Hexagonal K2VCS from first principles

This crystal was built from Tl2VCS (P-6m2; itself a randomly generated crystal) by replacing Tl by K.

We optimised the atoms and lattice with plane-wave PBE in GPAW, keeping the symmetry. For comparison we relaxed it with the machine-learned potential SevenNet-0 and LDA (VASP).

Computing times, on virtual CPUs of a shared server
Method | k-points | One run
PBE (GPAW) | 12×12×4 | 2.2 min on 6 CPUs
LDA (VASP) | 12×12×4 | not given
r2SCAN (VASP) | 12×12×4 | not given
SevenNet-0 | n/a | under 1 s on 1 CPU
One run is the wall time to compute the 5-atom cell from scratch, at fixed geometry with those k-points, plus any analysis of its bands, orbitals and charges, which differs between methods.

A machine-learned potential finds that this structure, once disturbed, distorts and gains at least 165 meV per atom. The density of states is a broadened average over interpolated bands, and can be 20% or more from the value at the Fermi level itself. The formation energy's elemental references include diamond-cubic C and the S8 molecule. Bulk K2VCS was computed with parallel spins. At its relaxed geometry under PBE, one antiparallel start ends about 50 meV per magnetic atom higher, and no other order was tried.

The crystal is hexagonal (P-6m2). Its primitive cell in POSCAR format:
K2VCS
1.0
3.5058 0 0
-1.7529 3.0361 0
0 0 10.8553
C S V K
1 1 1 2
Direct
0 0 0.5
0 0 0
0.3333 0.6667 0.5
0.3333 0.6667 0.8023
0.3333 0.6667 0.1977

At 0 K, local-orbital BLYP in the program SIESTA finds it unstable, with imaginary vibration at the zone centre (down to 30i cm⁻¹). In PBE it is unstable against its elements.

Property | PBE | SevenNet-0 | LDA
Formation energy (eV/atom) | 0.183 | 0.306 | 0.184
Spin moment per atom (μB) | 0.32 | n/a | 0.28
Volume per atom (Å³) | 23.11 | 23.15 | 21.06
Density of states at E_F (states/eV per atom) | 0.66 | n/a | 0.65
Highest phonon at Γ (cm⁻¹) | n/a | 509 | n/a

It has no band gap in PBE, and the states at the Fermi level are mainly V d and S p. Local-orbital BLYP in the program SIESTA disagrees on the formation energy, giving −0.092 eV/atom.